Relaxed surfaces of Y3Ge5 (Fdd2)

Miller indices refer to the conventional cell with roughly a = 5.8 Å, b = 17.4 Å, c = 13.7 Å. A slab's termination, or an adsorbate's site, needn't be the most stable one. Unless it was free, the lattice is the bulk crystal's, which may come from another functional.

A (031) slab with H added as an adsorbate (30 Ge, 1 H and 18 Y atoms), relaxed in RPBE with the first 22 atoms held:
49
Lattice="5.846 0 0 0 22.6171 0 0 0 22.0808" pbc="T T F"
Ge 4.304 4.527 6.52
Ge 0.081 15.835 6.52
Ge 0.122 8.594 6.9
Ge 4.262 19.902 6.9
Ge 5.152 0.12 7.03
Ge 5.078 11.428 7.03
Y 1.407 5.693 7.318
Y 2.977 17.001 7.318
Y 2.94 2.03 7.448
Y 2.98 9.317 7.395
Y 1.445 13.339 7.448
Y 1.405 20.626 7.395
Ge 0.1 2.836 7.516
Ge 4.285 14.144 7.516
Ge 4.375 6.74 7.693
Ge 0.009 18.049 7.693
Ge 1.083 10.899 9.102
Ge 3.302 22.207 9.102
Ge 1.462 3.776 9.659
Ge 2.544 6.856 9.749
Ge 2.923 15.085 9.659
Ge 1.84 18.164 9.749
Y 0.078 0.803 10.002
Y 4.431 4.491 9.955
Y 5.755 8.284 10.034
Y 5.81 15.805 9.978
Y 4.457 19.631 10.037
Y 4.315 12.127 10.073
Ge 2.923 1.82 10.389
Ge 2.953 9.34 10.361
Ge 1.459 13.129 10.442
Ge 1.415 20.666 10.395
Ge 0.26 6.022 12.046
Ge 4.143 17.405 12.021
Ge 4.622 2.24 12.326
Y 1.33 10.831 12.377
Ge 4.228 9.981 12.543
Ge 0.037 21.317 12.527
Y 2.886 22.323 12.519
Y 3.02 7.169 12.641
Ge 5.748 13.543 12.558
Y 2.888 14.847 12.581
Y 1.343 18.545 12.648
Y 1.593 3.292 12.663
Ge 4.356 4.521 13.279
Ge 0.125 8.236 13.305
Ge 0.064 15.907 13.311
Ge 4.195 19.604 13.324
H 1.85 1.326 13.548

A (031) slab with H added as an adsorbate (30 Ge, 1 H and 18 Y atoms), relaxed in RPBE with the first 22 atoms held:
49
Lattice="5.846 0 0 0 22.6171 0 0 0 22.0808" pbc="T T F"
Ge 4.304 4.527 6.52
Ge 0.081 15.835 6.52
Ge 0.122 8.594 6.9
Ge 4.262 19.902 6.9
Ge 5.152 0.12 7.03
Ge 5.078 11.428 7.03
Y 1.407 5.693 7.318
Y 2.977 17.001 7.318
Y 2.94 2.03 7.448
Y 2.98 9.317 7.395
Y 1.445 13.339 7.448
Y 1.405 20.626 7.395
Ge 0.1 2.836 7.516
Ge 4.285 14.144 7.516
Ge 4.375 6.74 7.693
Ge 0.009 18.049 7.693
Ge 1.083 10.899 9.102
Ge 3.302 22.207 9.102
Ge 1.462 3.776 9.659
Ge 2.544 6.856 9.749
Ge 2.923 15.085 9.659
Ge 1.84 18.164 9.749
Y 4.42 4.52 9.963
Y 5.744 8.29 10.029
Y 5.806 15.801 9.971
Y 4.445 19.614 10.026
Y 4.307 12.133 10.063
Y 0.092 0.854 10.26
Ge 3.045 1.873 10.318
Ge 2.942 9.345 10.359
Ge 1.45 13.132 10.434
Ge 1.386 20.664 10.383
Ge 0.225 6.063 12.013
Ge 4.11 17.375 11.991
H 1.226 1.192 12.303
Y 1.313 10.842 12.366
Y 2.876 22.265 12.376
Ge 4.213 10.004 12.532
Ge 5.728 13.536 12.547
Ge 4.364 2.258 12.552
Y 1.457 3.386 12.578
Y 2.863 14.824 12.579
Y 1.307 18.526 12.647
Ge 5.837 21.253 12.558
Y 2.982 7.219 12.651
Ge 4.312 4.598 13.334
Ge 0.093 8.25 13.315
Ge 0.025 15.891 13.316
Ge 4.125 19.562 13.298

A (031) slab with H added as an adsorbate (30 Ge, 1 H and 18 Y atoms), relaxed in RPBE with the first 28 atoms held:
49
Lattice="5.846 0 0 0 22.6171 0 0 0 22.0808" pbc="T T F"
Ge 4.263 4.583 6.303
Ge 0.064 8.246 6.279
Ge 0.121 15.892 6.303
Ge 4.321 19.555 6.279
Y 2.955 7.213 6.949
Y 1.43 18.521 6.949
Ge 4.486 2.212 7.013
Y 1.464 3.517 7.016
Ge 5.744 13.521 7.013
Y 2.92 14.826 7.016
Ge 4.196 10.009 7.054
Ge 0.188 21.317 7.054
Y 1.3 10.829 7.188
Y 3.085 22.138 7.188
Ge 0.177 6.067 7.59
Ge 4.208 17.375 7.59
Ge 2.937 1.772 9.102
Ge 1.448 13.081 9.102
Ge 2.909 9.364 9.228
Ge 1.475 20.673 9.228
Y 0.092 0.797 9.609
Y 4.385 4.455 9.635
Y 5.754 8.32 9.573
Y 4.292 12.105 9.609
Y 0 15.764 9.635
Y 4.477 19.629 9.573
Ge 2.544 6.856 9.832
Ge 1.84 18.164 9.832
Ge 1.491 3.784 9.91
Ge 2.913 15.066 9.896
Ge 0.209 10.537 11.532
Ge 4.153 21.836 11.521
Ge 4.318 6.744 11.772
Ge 0.003 17.999 11.816
Ge 0.089 2.914 11.933
Ge 4.286 14.262 11.982
Y 2.959 1.848 12.114
Y 2.966 9.409 12.147
Y 1.404 13.196 12.113
Y 1.382 20.677 12.154
Y 1.331 5.699 12.265
Y 2.961 16.98 12.262
Ge 4.33 11.97 12.941
Ge 0.014 0.645 12.955
Ge 0.018 8.437 12.995
Ge 4.312 19.733 12.98
Ge 4.114 4.544 13.058
Ge 0.117 15.856 13.106
H 5.322 5.054 13.999

A (101) slab (30 Ge and 18 Y atoms), relaxed in RPBE with the first 22 atoms held:
48
Lattice="7.5351 0 0 0 17.5985 0 0 0 22.0376" pbc="T T F"
Ge 1.572 10.216 6.397
Ge 5.34 11.782 6.397
Ge 5.461 0.081 6.907
Ge 1.694 4.319 6.907
Ge 4.671 5.233 7.123
Ge 0.903 16.765 7.123
Y 2.754 1.472 7.298
Y 6.521 2.928 7.298
Ge 7.342 5.932 7.402
Y 6.494 8.864 7.361
Y 2.726 13.134 7.361
Ge 3.574 16.067 7.402
Y 2.538 7.304 7.503
Y 6.305 14.694 7.503
Ge 3.736 10.195 7.66
Ge 7.503 11.803 7.66
Ge 0.407 1.115 9.094
Ge 4.175 3.284 9.094
Ge 4.581 8.799 9.676
Ge 0.814 13.199 9.676
Ge 0.113 7.684 9.792
Ge 3.881 14.314 9.792
Y 1.581 10.267 9.937
Y 5.348 11.731 9.937
Y 1.507 4.453 10.029
Y 5.274 17.546 10.029
Y 5.337 5.859 10.096
Y 1.569 16.139 10.096
Ge 2.627 1.469 10.382
Ge 6.395 2.93 10.382
Ge 2.598 7.319 10.433
Ge 6.366 14.679 10.433
Ge 6.853 10.108 12.024
Ge 3.085 11.89 12.024
Y 0.429 1.322 12.348
Y 4.196 3.078 12.348
Ge 3.227 0.136 12.586
Ge 6.995 4.264 12.586
Ge 2.941 5.769 12.573
Y 4.133 8.893 12.613
Y 0.365 13.106 12.613
Ge 6.709 16.229 12.573
Y 0.455 7.418 12.666
Y 4.222 14.58 12.666
Ge 5.367 6.12 13.238
Ge 1.6 15.878 13.238
Ge 1.504 10.26 13.333
Ge 5.272 11.738 13.333

A (101) slab with H added as an adsorbate (30 Ge, 1 H and 18 Y atoms), relaxed in RPBE with the first 28 atoms held:
49
Lattice="7.5351 0 0 0 17.5985 0 0 0 22.0376" pbc="T T F"
Ge 1.527 10.258 6.23
Ge 5.295 11.74 6.23
Ge 5.368 6.109 6.305
Ge 1.601 15.89 6.305
Y 0.455 7.412 6.876
Y 4.151 8.886 6.933
Y 0.383 13.112 6.933
Y 4.223 14.587 6.876
Ge 3.237 0.138 6.955
Ge 7.004 4.262 6.955
Ge 2.93 5.751 6.952
Ge 6.698 16.247 6.952
Y 0.431 1.316 7.158
Y 4.198 3.083 7.158
Ge 6.875 10.104 7.532
Ge 3.107 11.894 7.532
Ge 2.612 1.535 9.119
Ge 6.379 2.865 9.119
Ge 2.601 7.265 9.094
Ge 6.369 14.734 9.094
Y 5.328 5.847 9.447
Y 1.561 16.152 9.447
Y 5.261 0 9.575
Y 1.493 4.4 9.575
Y 1.632 10.246 9.617
Y 5.4 11.752 9.617
Ge 0.113 7.684 9.745
Ge 3.881 14.314 9.745
Ge 4.608 8.781 9.82
Ge 0.849 13.197 9.836
Ge 0.403 1.253 10.189
Ge 3.807 4.215 11.484
Ge 7.446 11.563 11.698
Ge 7.527 5.947 11.858
Ge 3.732 10.213 11.861
Ge 3.62 15.985 11.944
Y 2.709 1.465 12.104
Y 2.678 7.261 12.062
Y 6.462 14.599 12.088
Y 6.46 2.988 12.163
Y 6.414 8.756 12.219
Y 2.559 13.164 12.277
Ge 0.271 17.307 12.277
Ge 5.305 0.177 12.629
Ge 1.669 4.288 12.884
Ge 5.272 5.852 12.94
Ge 1.556 10.204 13.138
Ge 5.373 11.735 13.125
H 0.798 14.157 13.132

A (101) slab with H added as an adsorbate (30 Ge, 1 H and 18 Y atoms), relaxed in RPBE with the first 22 atoms held:
49
Lattice="7.5351 0 0 0 17.5985 0 0 0 22.0376" pbc="T T F"
Ge 1.572 10.216 6.397
Ge 5.34 11.782 6.397
Ge 5.461 0.081 6.907
Ge 1.694 4.319 6.907
Ge 4.671 5.233 7.123
Ge 0.903 16.765 7.123
Y 2.754 1.472 7.298
Y 6.521 2.928 7.298
Ge 7.342 5.932 7.402
Y 6.494 8.864 7.361
Y 2.726 13.134 7.361
Ge 3.574 16.067 7.402
Y 2.538 7.304 7.503
Y 6.305 14.694 7.503
Ge 3.736 10.195 7.66
Ge 7.503 11.803 7.66
Ge 0.407 1.115 9.094
Ge 4.175 3.284 9.094
Ge 4.581 8.799 9.676
Ge 0.814 13.199 9.676
Ge 0.113 7.684 9.792
Ge 3.881 14.314 9.792
Y 1.58 10.273 9.936
Y 5.349 11.736 9.932
Y 1.483 4.458 10.009
Y 5.327 17.556 10.03
Y 5.312 5.849 10.111
Y 1.566 16.134 10.092
Ge 2.63 1.448 10.345
Ge 2.586 7.328 10.427
Ge 6.374 14.691 10.437
Ge 6.368 2.912 10.471
Ge 6.848 10.125 12.016
Ge 3.078 11.907 12.027
Y 4.037 3.021 12.449
Ge 3.343 17.578 12.4
Y 0.648 1.462 12.5
Ge 2.874 5.799 12.525
Ge 6.912 4.333 12.619
Y 4.116 8.912 12.609
Y 0.368 13.13 12.619
Ge 6.776 16.252 12.595
Y 0.405 7.431 12.672
Y 4.261 14.591 12.658
Ge 5.292 6.184 13.216
Ge 1.498 10.264 13.32
Ge 5.275 11.757 13.314
Ge 1.638 15.881 13.261
H 2.161 2.665 13.461

A (101) slab with H added as an adsorbate (30 Ge, 1 H and 18 Y atoms), relaxed in RPBE with the first 28 atoms held:
49
Lattice="7.5351 0 0 0 17.5985 0 0 0 22.0376" pbc="T T F"
Ge 1.527 10.258 6.23
Ge 5.295 11.74 6.23
Ge 5.368 6.109 6.305
Ge 1.601 15.89 6.305
Y 0.455 7.412 6.876
Y 4.151 8.886 6.933
Y 0.383 13.112 6.933
Y 4.223 14.587 6.876
Ge 3.237 0.138 6.955
Ge 7.004 4.262 6.955
Ge 2.93 5.751 6.952
Ge 6.698 16.247 6.952
Y 0.431 1.316 7.158
Y 4.198 3.083 7.158
Ge 6.875 10.104 7.532
Ge 3.107 11.894 7.532
Ge 2.612 1.535 9.119
Ge 6.379 2.865 9.119
Ge 2.601 7.265 9.094
Ge 6.369 14.734 9.094
Y 5.328 5.847 9.447
Y 1.561 16.152 9.447
Y 5.261 0 9.575
Y 1.493 4.4 9.575
Y 1.632 10.246 9.617
Y 5.4 11.752 9.617
Ge 0.113 7.684 9.745
Ge 3.881 14.314 9.745
Ge 4.651 8.8 9.823
Ge 0.886 13.22 9.801
Ge 4.157 3.19 10.244
Ge 0.035 0.15 11.527
Ge 7.533 11.804 11.816
Ge 3.774 16.014 11.848
Ge 7.275 6.006 11.928
Ge 3.773 10.203 11.851
Y 2.484 7.372 12
Y 2.727 1.311 12.125
Y 6.437 2.894 12.079
Y 6.468 14.736 12.059
Y 6.533 8.941 12.177
Y 2.697 13.177 12.213
Ge 4.238 4.917 12.319
Ge 1.631 4.252 12.568
Ge 5.451 0.053 12.94
Ge 1.534 16.099 12.954
Ge 1.615 10.254 13.127
Ge 5.379 11.809 13.103
H 1.369 4.356 14.119

A (031) slab (40 Ge and 24 Y atoms), relaxed in RPBE with the first 26 atoms held:
64
Lattice="5.846 0 0 0 22.6171 0 0 0 26.108" pbc="T T F"
Y 4.292 2.284 11.222
Y 0 5.943 11.196
Y 0.092 13.592 11.222
Y 4.385 17.251 11.196
Y 4.477 9.808 11.258
Y 5.754 21.116 11.258
Ge 1.475 10.851 11.603
Ge 2.909 22.16 11.603
Ge 1.448 3.259 11.729
Ge 2.937 14.568 11.729
Ge 4.006 7.475 13.054
Ge 0.379 18.784 13.054
Ge 4.385 0.353 13.611
Ge 0 11.661 13.611
Ge 5.467 3.432 13.701
Ge 4.763 14.741 13.701
Y 1.462 1.032 13.898
Y 1.369 8.682 13.924
Y 2.923 12.341 13.898
Y 3.015 19.99 13.924
Y 2.831 4.897 13.96
Y 1.554 16.205 13.96
Ge 5.832 5.941 14.305
Ge 4.398 17.249 14.305
Ge 4.371 9.657 14.431
Ge 0.014 20.966 14.431
Ge 0.124 6.02 7.757
Ge 4.305 9.86 7.794
Ge 4.349 2.137 7.906
Ge 0.208 13.466 8.004
Ge 0.046 21.206 7.954
Y 2.949 7.147 8.606
Y 1.406 3.368 8.737
Y 1.398 10.822 8.679
Y 1.362 18.567 8.709
Y 3.006 22.148 8.688
Ge 4.274 4.431 8.847
Y 2.972 14.567 8.812
Ge -0.001 15.825 8.77
Ge 4.313 19.38 8.89
Ge 5.82 8.164 9.039
Ge 4.231 11.977 9.194
Ge 0.258 0.74 9.334
Ge 1.491 16.519 10.892
Ge 2.906 5.255 10.966
Ge 1.798 8.348 11.04
Ge 2.702 19.719 11
Ge 3.149 2.638 15.886
Ge 1.302 13.977 15.979
Y 4.249 7.393 16.371
Ge 1.303 6.596 16.473
Ge 2.791 10.07 16.49
Y 0.002 11.4 16.5
Ge 2.972 17.724 16.465
Y 0.053 18.775 16.481
Ge 1.4 21.541 16.5
Y 4.351 0.006 16.582
Y 0.058 3.786 16.571
Y 4.304 15.065 16.572
Ge 2.983 4.797 17.247
Ge 3.067 12.436 17.216
Ge 1.467 1.224 17.376
Ge 1.271 16.082 17.39
Ge 3.115 19.965 17.495

A (031) slab (40 Ge and 24 Y atoms), relaxed in RPBE with the first 33 atoms held:
64
Lattice="5.846 0 0 0 22.6171 0 0 0 26.108" pbc="T T F"
Ge 0.124 6.02 6.507
Ge 4.305 9.86 6.544
Ge 4.349 2.137 6.656
Ge 0.046 21.206 6.704
Ge 0.208 13.466 6.754
Y 2.949 7.147 7.356
Y 1.398 10.822 7.429
Y 3.006 22.148 7.438
Y 1.406 3.368 7.487
Ge -0.001 15.825 7.52
Y 1.362 18.567 7.459
Ge 4.274 4.431 7.597
Y 2.972 14.567 7.562
Ge 4.313 19.38 7.64
Ge 5.82 8.164 7.789
Ge 4.231 11.977 7.944
Ge 0.258 0.74 8.084
Ge 1.491 16.519 9.642
Ge 2.906 5.255 9.716
Ge 2.702 19.719 9.75
Ge 1.798 8.348 9.79
Y 0 5.943 9.946
Y 4.385 17.251 9.946
Y 4.292 2.284 9.972
Y 4.477 9.808 10.008
Y 0.092 13.592 9.972
Y 5.754 21.116 10.008
Ge 1.475 10.851 10.353
Ge 2.909 22.16 10.353
Ge 1.448 3.259 10.479
Ge 2.937 14.568 10.479
Ge 4.006 7.475 11.804
Ge 0.379 18.784 11.804
Ge 4.391 0.337 12.318
Ge 5.781 11.662 12.259
Ge 5.517 3.507 12.395
Ge 4.707 14.8 12.41
Y 1.488 1.077 12.693
Y 2.808 4.917 12.73
Y 2.855 12.37 12.702
Y 1.546 16.219 12.718
Y 1.386 8.733 12.763
Y 2.99 20.042 12.78
Ge 0.014 6 13.014
Ge 4.377 17.326 13.002
Ge 0.028 21.004 13.071
Ge 4.386 9.683 13.16
Ge 3.144 2.676 14.668
Ge 1.301 14.025 14.76
Y 4.255 7.431 15.113
Ge 1.298 6.625 15.222
Ge 2.79 10.123 15.223
Y 5.832 11.455 15.205
Ge 2.976 17.753 15.216
Y 0.043 18.817 15.201
Ge 1.351 21.565 15.233
Y 4.34 0.036 15.304
Y 0.051 3.826 15.294
Y 4.302 15.107 15.299
Ge 2.986 4.844 16.003
Ge 3.069 12.478 15.99
Ge 1.434 1.255 16.101
Ge 1.247 16.138 16.142
Ge 3.111 20.012 16.205

A (031) slab (40 Ge and 24 Y atoms), relaxed in RPBE with the first 33 atoms held:
64
Lattice="5.846 0 0 0 22.6171 0 0 0 26.108" pbc="T T F"
Ge 3.115 19.965 7.363
Ge 1.467 1.224 7.482
Ge 1.271 16.082 7.468
Ge 2.983 4.797 7.611
Ge 3.067 12.436 7.642
Y 4.351 0.006 8.276
Y 0.058 3.786 8.287
Y 4.304 15.065 8.286
Ge 1.303 6.596 8.385
Ge 2.791 10.07 8.368
Y 0.002 11.4 8.358
Ge 2.972 17.724 8.393
Y 0.053 18.775 8.377
Ge 1.4 21.541 8.358
Y 4.249 7.393 8.487
Ge 1.302 13.977 8.879
Ge 3.149 2.638 8.972
Ge 4.371 9.657 10.427
Ge 0.014 20.966 10.427
Ge 5.832 5.941 10.553
Ge 4.398 17.249 10.553
Y 2.831 4.897 10.898
Y 1.369 8.682 10.934
Y 1.554 16.205 10.898
Y 3.015 19.99 10.934
Y 1.462 1.032 10.96
Y 2.923 12.341 10.96
Ge 4.385 0.353 11.247
Ge 5.467 3.432 11.157
Ge 0 11.661 11.247
Ge 4.763 14.741 11.157
Ge 4.006 7.475 11.804
Ge 0.379 18.784 11.804
Ge 1.459 3.138 13.226
Ge 1.618 10.95 13.225
Ge 2.945 14.443 13.156
Ge 2.732 22.33 13.232
Y 5.815 5.908 13.638
Y 4.497 9.782 13.593
Y 4.415 17.216 13.637
Y 5.705 21.076 13.597
Y 4.324 2.272 13.671
Y 0.07 13.59 13.691
Ge 1.755 8.406 13.828
Ge 2.87 5.205 13.887
Ge 2.747 19.831 13.857
Ge 1.542 16.449 13.954
Ge 0.249 0.7 15.538
Ge 4.234 11.95 15.668
Ge 5.801 8.148 15.807
Ge 4.311 19.365 15.937
Ge 4.262 4.414 16.016
Y 2.979 14.548 16.075
Ge 0.018 15.817 16.078
Y 1.382 18.554 16.09
Y 1.401 3.343 16.174
Y 2.935 7.134 16.227
Y 1.396 10.815 16.164
Y 3.01 22.139 16.163
Ge 0.193 13.464 16.896
Ge 0.053 21.168 16.912
Ge 4.369 2.129 16.994
Ge 0.116 6.01 17.093
Ge 4.299 9.836 17.069

A (031) slab with O added as an adsorbate (80 Ge, 1 O and 48 Y atoms), relaxed in RPBE with the first 66 atoms held:
129
Lattice="11.6921 0 0 0 22.6171 0 0 0 26.108" pbc="T T F"
Ge 3.115 19.965 7.363
Ge 8.961 19.965 7.363
Ge 1.467 1.224 7.482
Ge 7.313 1.224 7.482
Ge 1.271 16.082 7.468
Ge 7.117 16.082 7.468
Ge 2.983 4.797 7.611
Ge 8.829 4.797 7.611
Ge 3.067 12.436 7.642
Ge 8.913 12.436 7.642
Y 4.351 0.006 8.276
Y 10.197 0.006 8.276
Y 0.058 3.786 8.287
Y 5.904 3.786 8.287
Y 4.304 15.065 8.286
Y 10.15 15.065 8.286
Ge 1.303 6.596 8.385
Ge 7.149 6.596 8.385
Ge 2.791 10.07 8.368
Ge 8.637 10.07 8.368
Y 0.002 11.4 8.358
Y 5.848 11.4 8.358
Ge 2.972 17.724 8.393
Ge 8.818 17.724 8.393
Y 0.053 18.775 8.377
Y 5.899 18.775 8.377
Ge 1.4 21.541 8.358
Ge 7.246 21.541 8.358
Y 4.249 7.393 8.487
Y 10.095 7.393 8.487
Ge 1.302 13.977 8.879
Ge 7.148 13.977 8.879
Ge 3.149 2.638 8.972
Ge 8.995 2.638 8.972
Ge 4.371 9.657 10.427
Ge 10.217 9.657 10.427
Ge 0.014 20.966 10.427
Ge 5.86 20.966 10.427
Ge 5.832 5.941 10.553
Ge 11.678 5.941 10.553
Ge 4.398 17.249 10.553
Ge 10.244 17.249 10.553
Y 2.831 4.897 10.898
Y 8.677 4.897 10.898
Y 1.369 8.682 10.934
Y 7.215 8.682 10.934
Y 1.554 16.205 10.898
Y 7.4 16.205 10.898
Y 3.015 19.99 10.934
Y 8.861 19.99 10.934
Y 1.462 1.032 10.96
Y 7.308 1.032 10.96
Y 2.923 12.341 10.96
Y 8.769 12.341 10.96
Ge 4.385 0.353 11.247
Ge 10.231 0.353 11.247
Ge 5.467 3.432 11.157
Ge 11.313 3.432 11.157
Ge 0 11.661 11.247
Ge 5.846 11.661 11.247
Ge 4.763 14.741 11.157
Ge 10.609 14.741 11.157
Ge 4.006 7.475 11.804
Ge 9.852 7.475 11.804
Ge 0.379 18.784 11.804
Ge 6.225 18.784 11.804
Ge 8.761 14.408 13.134
Ge 1.457 3.135 13.226
Ge 7.307 3.14 13.231
Ge 1.612 10.941 13.229
Ge 7.46 10.959 13.235
Ge 2.968 14.407 13.227
Ge 2.762 22.29 13.217
Ge 8.588 22.345 13.241
Y 5.815 5.911 13.642
Y 11.664 5.911 13.644
Y 4.48 9.807 13.592
Y 10.33 9.767 13.584
Y 4.433 17.209 13.617
Y 10.243 17.237 13.61
Y 5.731 21.098 13.569
Y 11.586 21.069 13.598
Y 4.324 2.271 13.667
Y 10.18 2.27 13.68
Y 0.062 13.551 13.664
Y 5.895 13.6 13.709
Ge 1.75 8.407 13.832
Ge 7.596 8.404 13.825
Ge 2.872 5.201 13.889
Ge 8.722 5.205 13.887
Ge 7.403 16.437 13.916
Ge 1.538 16.456 13.912
Ge 2.767 19.802 13.899
Ge 8.651 19.867 13.884
Ge 6.145 0.721 15.5
Ge 0.257 0.674 15.576
Ge 10.027 11.934 15.612
Ge 4.152 12.036 15.695
Ge 5.796 8.162 15.805
Ge 11.643 8.159 15.814
Ge 11.505 15.732 15.796
Ge 4.443 19.4 15.85
Ge 4.26 4.413 16.025
Ge 10.113 4.411 16.028
Ge 5.934 15.844 16.047
Ge 10.204 19.362 15.976
Y 8.788 14.543 16.077
Y 7.285 18.548 16.083
Y 3.051 22.126 16.148
Y 1.408 3.34 16.174
Y 7.253 3.36 16.178
Y 2.93 7.145 16.228
Y 8.773 7.136 16.227
Y 7.194 10.829 16.167
Y 1.338 10.862 16.176
Y 8.905 22.142 16.167
Y 2.895 14.932 16.407
Y 1.631 18.234 16.407
Ge 0.016 13.508 16.931
Ge 6.008 13.487 16.9
Ge 0.125 21.113 16.921
Ge 5.953 21.195 16.886
Ge 4.388 2.116 16.971
Ge 10.231 2.126 17.012
Ge 10.111 9.846 17.046
Ge 4.245 9.866 17
Ge 0.121 6.012 17.086
Ge 5.952 6.021 17.088
O 2.547 16.694 17.4

A (031) slab with O added as an adsorbate (80 Ge, 1 O and 48 Y atoms), relaxed in RPBE with the first 66 atoms held:
129
Lattice="11.6921 0 0 0 22.6171 0 0 0 26.108" pbc="T T F"
Ge 0.124 6.02 6.507
Ge 5.97 6.02 6.507
Ge 4.305 9.86 6.544
Ge 10.151 9.86 6.544
Ge 4.349 2.137 6.656
Ge 10.195 2.137 6.656
Ge 0.046 21.206 6.704
Ge 5.892 21.206 6.704
Ge 0.208 13.466 6.754
Ge 6.054 13.466 6.754
Y 2.949 7.147 7.356
Y 8.795 7.147 7.356
Y 1.398 10.822 7.429
Y 7.244 10.822 7.429
Y 3.006 22.148 7.438
Y 8.852 22.148 7.438
Y 1.406 3.368 7.487
Y 7.252 3.368 7.487
Ge -0.001 15.825 7.52
Ge 5.845 15.825 7.52
Y 1.362 18.567 7.459
Y 7.208 18.567 7.459
Ge 4.274 4.431 7.597
Ge 10.12 4.431 7.597
Y 2.972 14.567 7.562
Y 8.818 14.567 7.562
Ge 4.313 19.38 7.64
Ge 10.159 19.38 7.64
Ge 5.82 8.164 7.789
Ge 11.666 8.164 7.789
Ge 4.231 11.977 7.944
Ge 10.077 11.977 7.944
Ge 0.258 0.74 8.084
Ge 6.104 0.74 8.084
Ge 1.491 16.519 9.642
Ge 7.337 16.519 9.642
Ge 2.906 5.255 9.716
Ge 8.752 5.255 9.716
Ge 2.702 19.719 9.75
Ge 8.548 19.719 9.75
Ge 1.798 8.348 9.79
Ge 7.644 8.348 9.79
Y 0 5.943 9.946
Y 5.846 5.943 9.946
Y 4.385 17.251 9.946
Y 10.231 17.251 9.946
Y 4.292 2.284 9.972
Y 10.138 2.284 9.972
Y 4.477 9.808 10.008
Y 10.323 9.808 10.008
Y 0.092 13.592 9.972
Y 5.938 13.592 9.972
Y 5.754 21.116 10.008
Y 11.6 21.116 10.008
Ge 1.475 10.851 10.353
Ge 7.321 10.851 10.353
Ge 2.909 22.16 10.353
Ge 8.755 22.16 10.353
Ge 1.448 3.259 10.479
Ge 7.294 3.259 10.479
Ge 2.937 14.568 10.479
Ge 8.783 14.568 10.479
Ge 4.006 7.475 11.804
Ge 9.852 7.475 11.804
Ge 0.379 18.784 11.804
Ge 6.225 18.784 11.804
Ge 11.582 11.682 12.231
Ge 4.394 0.335 12.318
Ge 10.239 0.336 12.324
Ge 5.807 11.677 12.309
Ge 5.533 3.547 12.397
Ge 11.373 3.508 12.403
Ge 4.697 14.807 12.409
Ge 10.538 14.809 12.419
Y 1.5 1.085 12.7
Y 7.336 1.078 12.692
Y 8.662 4.91 12.725
Y 1.362 8.706 12.721
Y 7.25 8.737 12.741
Y 2.836 12.388 12.663
Y 8.681 12.366 12.723
Y 1.535 16.231 12.707
Y 7.377 16.193 12.723
Y 2.835 4.942 12.755
Y 2.997 20.034 12.783
Y 8.836 20.038 12.782
Ge 0.032 5.99 13.045
Ge 4.375 17.326 13.013
Ge 10.217 17.333 13.003
Ge 5.856 6.025 13.061
Ge 4.375 9.687 13.117
Ge 10.232 9.687 13.134
Ge 0.039 21.01 13.069
Ge 5.884 21.006 13.076
Ge 9.046 2.651 14.624
Ge 3.177 2.694 14.679
Ge 1.257 14.039 14.712
Ge 7.067 13.95 14.789
Ge 2.571 10.224 14.918
Y 10.153 7.429 15.118
Ge 7.267 6.578 15.174
Ge 8.695 10.089 15.216
Y 11.619 11.473 15.193
Ge 2.965 17.737 15.221
Ge 8.798 17.75 15.206
Y 0.039 18.818 15.199
Y 5.883 18.803 15.205
Ge 1.366 21.561 15.245
Y 4.354 0.034 15.306
Y 10.204 0.018 15.307
Y 0.104 3.809 15.306
Y 5.941 3.822 15.299
Ge 1.35 6.609 15.255
Y 4.254 15.05 15.299
Y 10.1 15.095 15.303
Ge 7.204 21.557 15.258
Y 4.462 7.738 15.451
Y 5.724 11.041 15.53
Ge 8.896 4.799 15.988
Ge 2.908 12.435 16.016
Ge 8.881 12.466 15.98
Ge 1.474 1.25 16.11
Ge 7.321 1.258 16.085
Ge 3.032 4.868 16.051
Ge 1.211 16.134 16.116
Ge 7.068 16.111 16.098
Ge 3.123 20.001 16.21
Ge 8.971 20.001 16.21
O 5.342 9.279 16.496
